Relaxed structures from a DFT study of Pd on Al's site at the coherent twin boundary on (111) in Al3Sc (Pm-3m); a mirror twin

They can include metastable forms, forms that only their symmetry keeps from distorting, and reference structures, such as a clean host or a free molecule. Many lattices were held, and may come from another functional. Learned potentials proposed many of the starting structures, and made any amorphous part.

A periodic cell with the fault and a point defect at one site (125 Al, 1 Pd and 42 Sc atoms), relaxed in r2SCAN:
168
Lattice="8.668 -5.0045 0 0 10.0089 0 0 0 32.944" pbc="T T T"
Sc 5.778 -3.336 1.234
Al 1.444 -0.834 1.236
Al 4.333 -0.835 1.238
Al 7.223 -0.833 1.236
Al 0 1.67 1.238
Sc 2.889 1.669 1.234
Al 5.779 1.666 1.232
Al 1.446 4.17 1.238
Al 4.334 4.17 1.234
Al 7.225 4.172 1.232
Sc 0.002 6.672 1.229
Al 2.89 6.672 1.238
Al 7.229 -2.499 3.597
Al 2.889 -0.007 3.597
Sc 5.78 0.002 3.604
Al 1.452 2.503 3.607
Al 4.327 2.497 3.596
Al 7.235 2.495 3.584
Al 0.007 5.002 3.597
Sc 2.896 5 3.602
Al 5.779 5.013 3.596
Sc 8.667 5.003 3.604
Al 1.45 7.502 3.597
Al 4.337 7.5 3.607
Al 7.219 -4.166 5.948
Al 5.782 -1.668 5.942
Al 1.446 0.831 5.942
Al 4.328 0.836 5.948
Sc 5.795 3.327 5.907
Al 1.453 5.834 5.941
Al 7.228 0.843 5.951
Sc 0.01 3.342 5.984
Al 8.662 3.328 5.951
Al 2.926 3.352 6
Al 4.338 5.799 6
Sc 2.89 8.329 5.984
Al 8.658 -3.436 8.291
Sc 5.814 -3.272 8.291
Al 4.415 -0.775 8.291
Al 7.158 -0.758 8.291
Sc 2.852 1.605 8.291
Al 5.737 1.67 8.291
Al 1.61 4.2 8.291
Pd 4.303 4.188 8.291
Al 7.201 4.206 8.291
Al 2.946 6.514 8.291
Sc 0.034 6.653 8.291
Al 1.346 9.193 8.291
Al 7.219 -4.166 10.634
Al 5.782 -1.668 10.64
Al 1.446 0.831 10.64
Al 4.328 0.836 10.634
Al 7.228 0.843 10.631
Sc 0.01 3.342 10.598
Al 8.662 3.328 10.631
Al 2.926 3.352 10.582
Al 1.453 5.834 10.641
Al 4.338 5.799 10.582
Sc 2.89 8.329 10.598
Sc 5.795 3.327 10.674
Al 7.229 -2.499 12.985
Al 2.889 -0.007 12.985
Sc 5.78 0.002 12.978
Al 1.452 2.503 12.975
Al 4.327 2.497 12.986
Al 7.235 2.495 12.998
Al 0.007 5.002 12.985
Sc 2.896 5 12.98
Al 5.779 5.013 12.986
Sc 8.667 5.003 12.978
Al 1.45 7.502 12.985
Al 4.337 7.5 12.975
Sc 5.778 -3.336 15.348
Al 1.444 -0.834 15.346
Al 4.333 -0.835 15.344
Al 7.223 -0.833 15.346
Al 0 1.67 15.344
Sc 2.889 1.669 15.348
Al 5.779 1.666 15.35
Al 1.446 4.17 15.344
Al 4.334 4.17 15.348
Al 7.225 4.172 15.35
Al 2.89 6.672 15.344
Sc 0.002 6.672 15.353
Al 7.222 -4.17 17.706
Sc 2.887 -1.667 17.704
Al 5.777 -1.667 17.707
Sc 8.666 -1.667 17.704
Al 1.442 0.835 17.707
Al 4.333 0.835 17.706
Al 7.22 0.835 17.708
Al 2.888 3.338 17.706
Sc 5.777 3.337 17.709
Al 8.666 3.339 17.708
Al 1.444 5.839 17.707
Al 4.332 5.839 17.706
Sc 8.664 -5.002 20.074
Al 4.33 -2.499 20.067
Al 7.221 -2.499 20.067
Al 2.886 0 20.067
Sc 5.775 0.002 20.074
Al 8.665 0.001 20.067
Al 1.44 2.505 20.067
Al 4.331 2.505 20.068
Al 7.218 2.505 20.068
Sc 2.886 5.007 20.075
Al 5.775 5.005 20.068
Al 1.442 7.509 20.067
Sc 5.774 -3.333 22.436
Al 8.664 -3.332 22.418
Al 1.441 -0.832 22.419
Al 4.328 -0.832 22.418
Al 7.22 -0.832 22.419
Sc 2.884 1.671 22.436
Al 5.775 1.673 22.418
Sc 8.664 1.67 22.437
Al 1.439 4.172 22.419
Al 4.331 4.172 22.419
Al 7.217 4.172 22.418
Al 2.885 6.676 22.419
Al 7.293 -4.211 24.763
Sc 2.884 -1.665 24.763
Sc 8.663 -1.666 24.763
Al 5.774 -1.58 24.763
Al 1.366 0.794 24.763
Al 4.404 0.795 24.763
Al 7.144 0.794 24.763
Sc 5.774 3.339 24.763
Al 2.885 3.425 24.763
Al 8.663 3.425 24.763
Al 1.516 5.798 24.763
Al 4.255 5.798 24.763
Sc 5.774 -3.333 27.09
Al 8.664 -3.332 27.107
Al 1.441 -0.832 27.107
Al 4.328 -0.832 27.107
Al 7.22 -0.832 27.107
Sc 2.884 1.671 27.09
Al 5.775 1.673 27.107
Sc 8.664 1.67 27.089
Al 1.439 4.172 27.107
Al 4.331 4.172 27.107
Al 7.217 4.172 27.107
Al 2.885 6.676 27.107
Sc 8.664 -5.002 29.451
Al 4.33 -2.499 29.459
Al 7.221 -2.499 29.459
Al 2.886 0 29.459
Sc 5.775 0.002 29.451
Al 8.665 0.001 29.459
Al 1.44 2.505 29.459
Al 4.331 2.505 29.458
Al 7.218 2.505 29.457
Sc 2.886 5.007 29.451
Al 5.775 5.005 29.458
Al 1.442 7.509 29.459
Al 7.222 -4.17 31.819
Sc 2.887 -1.667 31.821
Al 5.777 -1.667 31.819
Sc 8.666 -1.667 31.821
Al 1.442 0.835 31.819
Al 4.333 0.835 31.819
Al 7.22 0.835 31.818
Al 2.888 3.338 31.82
Sc 5.777 3.337 31.816
Al 8.666 3.339 31.818
Al 1.444 5.839 31.819
Al 4.332 5.839 31.82

A periodic cell with the fault and a point defect at one site (125 Al, 1 Pd and 42 Sc atoms), relaxed in r2SCAN:
168
Lattice="8.668 -5.0045 0 0 10.0089 0 0 0 32.944" pbc="T T T"
Al 8.661 -3.336 1.238
Al 4.32 -0.835 1.246
Al 7.211 -0.834 1.236
Sc 2.876 1.66 1.248
Al 5.767 1.662 1.236
Sc 8.663 1.663 1.23
Al 1.437 4.159 1.246
Al 4.323 4.163 1.236
Al 7.211 4.163 1.224
Al 2.884 6.662 1.236
Sc 5.772 6.671 1.23
Al 1.442 9.168 1.238
Sc 8.636 4.986 3.542
Al 7.22 -2.503 3.597
Sc 5.764 0.004 3.609
Al 8.663 -0.004 3.589
Al 4.335 2.503 3.591
Al 7.218 2.502 3.593
Sc 2.885 4.99 3.609
Al 5.776 5 3.593
Al 1.442 7.504 3.597
Al 4.328 7.504 3.589
Al 2.84 0.019 3.669
Al 1.436 2.45 3.669
Al 7.31 -4.17 5.94
Al 5.779 -1.67 5.944
Al 7.213 0.857 5.945
Al 1.443 5.839 5.944
Al 4.349 5.818 5.945
Al 0.043 8.416 5.94
Sc 8.634 -1.61 5.966
Pd 1.451 0.837 5.951
Al 4.253 0.834 5.951
Al 2.849 3.266 5.951
Sc 5.782 3.338 5.961
Sc 2.923 8.282 5.966
Al 1.396 -0.754 8.231
Al 0.045 1.586 8.231
Sc 5.795 -3.339 8.281
Al 4.411 -0.788 8.286
Al 7.151 -0.781 8.291
Al 5.783 1.593 8.289
Sc 2.92 1.686 8.346
Al 1.523 4.214 8.286
Al 4.271 4.211 8.289
Al 7.298 4.213 8.299
Al 2.899 6.583 8.291
Sc 0.006 6.687 8.281
Al 7.234 -4.167 10.621
Sc 2.891 -1.66 10.609
Al 5.786 -1.667 10.626
Al 1.444 0.834 10.621
Al 4.345 0.838 10.647
Al 7.233 0.837 10.631
Sc 0.008 3.334 10.609
Al 2.898 3.344 10.647
Sc 5.785 3.34 10.627
Al 1.45 5.844 10.626
Al 4.341 5.845 10.631
Al 0.008 8.348 10.621
Al 4.34 -2.498 12.984
Al 7.229 -2.501 12.984
Sc 0.005 0.003 12.974
Al 2.895 0.003 12.986
Sc 5.787 0.001 12.98
Al 1.45 2.506 12.986
Al 4.342 2.507 12.994
Al 7.234 2.505 12.986
Al 0.006 5.008 12.984
Sc 2.895 5.011 12.98
Al 5.786 5.012 12.986
Al 1.449 7.51 12.984
Sc 5.782 -3.333 15.35
Al 1.448 -0.831 15.345
Al 4.338 -0.831 15.346
Al 7.227 -0.832 15.346
Al 0.004 1.67 15.345
Al 5.783 1.67 15.347
Al 1.449 4.173 15.346
Al 4.338 4.173 15.347
Al 7.229 4.174 15.347
Sc 0.005 6.674 15.35
Al 2.893 6.675 15.346
Sc 2.894 1.671 15.352
Al 7.227 -4.17 17.706
Sc 2.892 -1.667 17.704
Al 5.781 -1.666 17.707
Al 1.446 0.835 17.707
Al 4.337 0.835 17.708
Al 7.225 0.835 17.708
Sc 0.002 3.338 17.704
Al 2.891 3.338 17.708
Sc 5.781 3.338 17.706
Al 1.448 5.839 17.707
Al 4.335 5.84 17.708
Al 0.002 8.343 17.706
Al 4.333 -2.5 20.068
Al 7.225 -2.501 20.068
Sc 0 0 20.075
Al 2.89 -0.001 20.068
Sc 5.779 0 20.075
Al 1.444 2.503 20.068
Al 4.335 2.503 20.067
Al 7.223 2.503 20.068
Al 0.001 5.002 20.068
Sc 2.89 5.005 20.075
Al 5.779 5.004 20.068
Al 1.446 7.508 20.068
Al 1.445 -0.835 22.419
Al 4.332 -0.835 22.419
Al 7.224 -0.836 22.419
Al 0 1.669 22.419
Sc 2.888 1.668 22.436
Al 5.778 1.668 22.419
Sc 8.667 1.668 22.437
Al 1.443 4.169 22.419
Al 4.334 4.169 22.419
Al 7.222 4.169 22.419
Al 2.889 6.674 22.419
Sc 5.778 6.672 22.437
Sc 8.667 -1.669 24.763
Al 5.777 -1.584 24.764
Al 1.369 0.79 24.763
Al 4.405 0.79 24.763
Al 7.148 0.791 24.763
Sc 5.776 3.335 24.763
Al 2.887 3.42 24.763
Al 8.666 3.422 24.764
Al 1.517 5.795 24.764
Al 4.259 5.795 24.763
Al 7.297 5.794 24.764
Sc 2.888 8.34 24.763
Al 8.666 -3.337 27.107
Al 4.33 -0.837 27.108
Al 7.222 -0.836 27.108
Sc 2.886 1.666 27.091
Al 5.776 1.668 27.108
Sc 8.666 1.667 27.091
Al 1.44 4.168 27.108
Al 4.333 4.168 27.108
Al 7.22 4.169 27.106
Al 2.887 6.673 27.108
Sc 5.777 6.671 27.091
Al 1.443 9.173 27.107
Sc 8.664 5.002 29.448
Al 7.221 -2.504 29.46
Al 2.884 -0.004 29.461
Sc 5.774 -0.001 29.453
Al 8.664 -0.005 29.459
Al 1.439 2.5 29.461
Al 4.33 2.5 29.461
Al 7.219 2.501 29.458
Sc 2.886 5.001 29.453
Al 5.775 5.001 29.458
Al 1.442 7.505 29.46
Al 4.328 7.506 29.459
Al 5.772 -1.667 31.822
Sc 8.662 -1.67 31.823
Al 1.438 0.83 31.822
Al 4.328 0.83 31.824
Al 7.217 0.831 31.819
Al 2.882 3.333 31.824
Sc 5.772 3.333 31.818
Al 8.663 3.333 31.816
Al 1.442 5.832 31.822
Al 4.328 5.835 31.819
Al 7.218 5.836 31.816
Sc 2.885 8.336 31.823

A periodic cell with the fault and a point defect at one site (125 Al, 1 Pd and 42 Sc atoms), relaxed in r2SCAN:
168
Lattice="8.668 -5.0045 0 0 10.0089 0 0 0 32.944" pbc="T T T"
Al 8.664 -3.344 1.236
Al 4.333 -0.834 1.239
Al 7.213 -0.834 1.232
Sc 2.858 1.65 1.179
Sc 8.653 1.671 1.241
Al 1.444 4.17 1.239
Al 7.222 4.17 1.238
Al 2.885 6.663 1.232
Sc 5.774 6.658 1.241
Al 1.437 9.175 1.236
Al 5.732 1.687 1.309
Al 4.327 4.12 1.309
Al 7.233 -2.527 3.596
Sc 5.812 -0.06 3.604
Sc 0 0 3.604
Al 8.667 0.004 3.596
Al 2.933 0.077 3.589
Al 1.533 2.501 3.589
Pd 4.342 2.507 3.601
Al 7.133 2.502 3.606
Al 5.733 4.927 3.606
Sc 2.854 5.063 3.604
Al 1.428 7.528 3.596
Al 4.337 7.503 3.596
Al 7.227 -4.17 5.945
Al 1.445 0.834 5.948
Al 7.224 0.834 5.944
Al 4.344 0.885 5.875
Al 2.939 3.319 5.875
Al 4.334 5.839 5.944
Al 0.002 8.344 5.945
Sc 2.895 -1.654 5.953
Al 5.784 -1.663 5.953
Sc 0.015 3.334 5.953
Sc 5.808 3.353 6.041
Al 1.452 5.841 5.953
Sc 5.784 -3.336 8.289
Al 1.39 -0.784 8.289
Al 4.412 -0.788 8.279
Al 7.161 -0.797 8.292
Al 0.017 1.596 8.289
Al 5.785 1.567 8.283
Sc 2.906 1.678 8.274
Al 1.524 4.215 8.279
Al 4.249 4.227 8.283
Al 7.327 4.23 8.297
Al 2.89 6.6 8.292
Sc 0.003 6.677 8.289
Al 7.232 -4.165 10.631
Sc 2.898 -1.664 10.621
Al 5.785 -1.666 10.629
Al 1.455 0.84 10.626
Al 4.342 0.837 10.626
Al 7.23 0.838 10.631
Sc 0.008 3.342 10.621
Al 2.896 3.342 10.626
Sc 5.787 3.341 10.599
Al 1.45 5.843 10.629
Al 4.341 5.842 10.631
Al 0.009 8.345 10.631
Al 4.342 -2.501 12.985
Al 7.226 -2.501 12.984
Sc 0.007 0.004 12.977
Al 2.895 0.006 12.983
Sc 5.783 0.002 12.977
Al 1.453 2.504 12.983
Al 4.339 2.505 12.98
Al 7.228 2.506 12.982
Al 0.005 5.011 12.985
Sc 2.893 5.007 12.977
Al 5.784 5.007 12.982
Al 1.447 7.508 12.984
Sc 5.782 -3.335 15.347
Al 1.446 -0.831 15.346
Al 4.338 -0.832 15.346
Al 7.225 -0.831 15.346
Al 0.003 1.668 15.346
Sc 2.892 1.67 15.347
Al 5.781 1.669 15.344
Al 1.448 4.172 15.346
Al 4.336 4.172 15.344
Al 7.227 4.173 15.344
Sc 0.003 6.675 15.347
Al 2.892 6.672 15.346
Al 7.226 -4.171 17.706
Sc 2.891 -1.667 17.705
Al 5.78 -1.666 17.706
Al 1.445 0.834 17.707
Al 4.337 0.834 17.707
Al 7.224 0.834 17.706
Sc 0.002 3.337 17.705
Al 2.891 3.338 17.707
Sc 5.78 3.337 17.702
Al 1.447 5.839 17.706
Al 4.334 5.839 17.706
Al 0.001 8.343 17.706
Al 4.333 -2.502 20.068
Al 7.226 -2.502 20.068
Sc 0 0 20.074
Al 2.89 -0.001 20.068
Sc 5.779 -0.001 20.074
Al 1.444 2.503 20.068
Al 4.336 2.503 20.067
Al 7.222 2.503 20.067
Al 0 5.003 20.068
Sc 2.889 5.005 20.074
Al 5.778 5.003 20.067
Al 1.446 7.508 20.068
Al 8.667 -3.336 22.419
Al 4.332 -0.835 22.419
Al 7.224 -0.836 22.419
Sc 2.888 1.667 22.439
Al 5.778 1.669 22.419
Sc 8.667 1.667 22.436
Al 1.442 4.169 22.419
Al 4.334 4.169 22.419
Al 7.221 4.169 22.42
Al 2.888 6.674 22.419
Sc 5.777 6.672 22.436
Al 1.444 9.173 22.419
Sc 8.666 -1.67 24.764
Al 5.776 -1.585 24.764
Al 1.367 0.789 24.763
Al 4.407 0.789 24.764
Al 7.147 0.789 24.765
Sc 5.775 3.334 24.764
Al 2.886 3.422 24.764
Al 8.664 3.42 24.764
Al 1.516 5.795 24.764
Al 4.257 5.795 24.765
Al 7.294 5.793 24.764
Sc 2.886 8.34 24.764
Al 8.663 -3.337 27.108
Al 4.328 -0.838 27.109
Al 7.219 -0.837 27.109
Sc 2.884 1.665 27.087
Al 5.773 1.667 27.11
Sc 8.663 1.666 27.091
Al 1.438 4.167 27.109
Al 4.33 4.166 27.11
Al 7.217 4.166 27.109
Al 2.885 6.671 27.109
Sc 5.774 6.67 27.091
Al 1.442 9.171 27.108
Al 7.217 -2.505 29.46
Al 2.883 -0.007 29.458
Sc 5.773 -0.004 29.455
Al 8.66 -0.002 29.463
Al 1.435 2.5 29.458
Al 4.329 2.499 29.462
Al 7.215 2.499 29.465
Sc 2.883 5.001 29.455
Al 5.771 4.999 29.465
Sc 8.66 5 29.45
Al 1.439 7.503 29.46
Al 4.328 7.501 29.463
Al 5.772 -1.678 31.821
Sc 8.66 -1.671 31.823
Al 1.428 0.824 31.81
Al 4.333 0.827 31.824
Al 7.209 0.833 31.832
Al 2.882 3.339 31.824
Sc 5.765 3.329 31.836
Al 8.656 3.331 31.822
Al 1.433 5.838 31.821
Al 4.326 5.826 31.832
Al 7.212 5.831 31.822
Sc 2.883 8.336 31.823

A periodic cell with the fault and a point defect at one site (125 Al, 1 Pd and 42 Sc atoms), relaxed in r2SCAN:
168
Lattice="8.668 -5.0045 0 0 10.0089 0 0 0 32.944" pbc="T T T"
Al 8.621 -3.416 1.239
Sc 5.742 -3.279 1.233
Al 4.321 -0.813 1.234
Al 7.22 -0.835 1.235
Sc 2.886 1.666 1.233
Al 5.82 1.742 1.23
Al 1.457 4.148 1.234
Al 4.418 4.169 1.23
Pd 7.22 4.168 1.232
Sc 0.031 6.612 1.233
Al 2.887 6.67 1.235
Al 1.352 9.174 1.239
Al 7.23 2.552 3.522
Al 5.825 4.986 3.522
Al 4.341 -2.503 3.599
Al 7.221 -2.504 3.592
Al 2.89 0.006 3.594
Sc 5.78 0.012 3.595
Al 1.45 2.5 3.594
Al 4.328 2.499 3.596
Al 0.003 5.011 3.599
Sc 2.9 5 3.595
Al 1.442 7.506 3.592
Sc 0.03 0.017 3.655
Al 7.223 -4.165 5.942
Al 5.783 -1.66 5.946
Al 4.341 0.841 5.944
Al 7.231 0.846 5.935
Al 2.899 3.339 5.944
Sc 5.789 3.342 5.947
Al 1.454 5.838 5.946
Al 4.348 5.839 5.935
Al 0.004 8.338 5.942
Sc 2.894 -1.667 5.963
Al 1.458 0.842 5.956
Sc 0.003 3.34 5.963
Sc 5.784 -3.334 8.289
Al 1.376 -0.789 8.292
Al 4.413 -0.788 8.289
Al 7.154 -0.786 8.287
Al 0.004 1.586 8.292
Al 5.784 1.59 8.284
Sc 2.894 1.671 8.293
Al 1.524 4.216 8.289
Al 4.269 4.214 8.284
Al 7.299 4.214 8.287
Al 2.896 6.589 8.287
Sc 0.005 6.676 8.289
Al 7.227 -4.168 10.633
Sc 2.894 -1.666 10.616
Al 5.783 -1.667 10.633
Al 1.449 0.836 10.634
Al 4.338 0.837 10.634
Al 7.228 0.837 10.632
Sc 0.004 3.34 10.616
Al 2.894 3.338 10.634
Sc 5.783 3.339 10.617
Al 1.448 5.842 10.633
Al 4.339 5.841 10.632
Al 0.004 8.343 10.633
Al 4.34 -2.501 12.984
Al 7.226 -2.501 12.986
Sc 0.004 0.002 12.979
Al 2.894 0.004 12.986
Sc 5.783 0.002 12.978
Al 1.45 2.504 12.986
Al 4.336 2.504 12.985
Al 7.228 2.504 12.986
Al 0.004 5.009 12.984
Sc 2.894 5.007 12.978
Al 5.782 5.008 12.986
Al 1.447 7.508 12.986
Sc 5.782 -3.334 15.349
Al 1.447 -0.832 15.346
Al 4.339 -0.831 15.347
Al 7.225 -0.832 15.347
Al 0.003 1.669 15.346
Sc 2.893 1.67 15.35
Al 5.782 1.669 15.347
Al 1.45 4.173 15.347
Al 4.336 4.173 15.347
Al 7.227 4.173 15.347
Sc 0.004 6.675 15.349
Al 2.892 6.673 15.347
Al 7.226 -4.17 17.708
Sc 2.892 -1.666 17.705
Al 5.781 -1.665 17.707
Al 1.446 0.835 17.707
Al 4.337 0.835 17.708
Al 7.225 0.835 17.708
Sc 0.003 3.338 17.705
Al 2.891 3.339 17.708
Sc 5.781 3.338 17.705
Al 1.448 5.839 17.707
Al 4.335 5.839 17.708
Al 0.002 8.343 17.708
Al 4.333 -2.501 20.069
Al 7.226 -2.501 20.068
Sc 0.001 0 20.076
Al 2.89 -0.001 20.069
Sc 5.779 0.001 20.076
Al 1.444 2.503 20.069
Al 4.335 2.503 20.069
Al 7.223 2.503 20.068
Al 0 5.003 20.069
Sc 2.89 5.005 20.076
Al 5.779 5.004 20.068
Al 1.447 7.508 20.068
Al 8.666 -3.336 22.42
Al 4.331 -0.836 22.419
Al 7.223 -0.836 22.419
Sc 2.887 1.667 22.439
Al 5.777 1.669 22.419
Sc 8.666 1.667 22.438
Al 1.441 4.169 22.419
Al 4.334 4.169 22.419
Al 7.22 4.169 22.42
Al 2.888 6.673 22.419
Sc 5.777 6.672 22.438
Al 1.444 9.173 22.42
Sc 8.665 -1.671 24.763
Al 5.776 -1.586 24.765
Al 1.366 0.789 24.766
Al 4.406 0.789 24.764
Al 7.147 0.789 24.766
Sc 5.775 3.334 24.76
Al 2.886 3.421 24.764
Al 8.664 3.419 24.767
Al 1.514 5.795 24.765
Al 4.256 5.795 24.766
Al 7.293 5.794 24.767
Sc 2.886 8.339 24.763
Al 8.662 -3.338 27.113
Al 4.327 -0.839 27.108
Al 7.221 -0.841 27.11
Sc 2.883 1.665 27.088
Al 5.773 1.664 27.105
Sc 8.663 1.665 27.095
Al 1.437 4.167 27.108
Al 4.328 4.167 27.105
Al 7.216 4.166 27.11
Al 2.882 6.674 27.11
Sc 5.773 6.67 27.095
Al 1.44 9.17 27.113
Al 4.319 2.494 29.449
Al 7.216 -2.512 29.471
Al 2.877 -0.008 29.461
Sc 5.773 -0.004 29.451
Al 8.662 -0.013 29.46
Al 1.432 2.496 29.461
Al 7.22 2.496 29.464
Sc 2.883 5.002 29.451
Al 5.771 5.005 29.464
Sc 8.654 4.996 29.464
Al 1.432 7.506 29.471
Al 4.319 7.509 29.46
Al 5.772 -1.673 31.815
Sc 8.663 -1.683 31.828
Al 1.443 0.833 31.817
Al 4.327 0.833 31.821
Al 7.22 0.832 31.822
Al 2.885 3.331 31.821
Sc 5.745 3.317 31.766
Al 1.437 5.835 31.815
Al 4.33 5.837 31.822
Sc 2.874 8.344 31.828
Al 8.62 3.354 31.89
Al 7.215 5.788 31.89
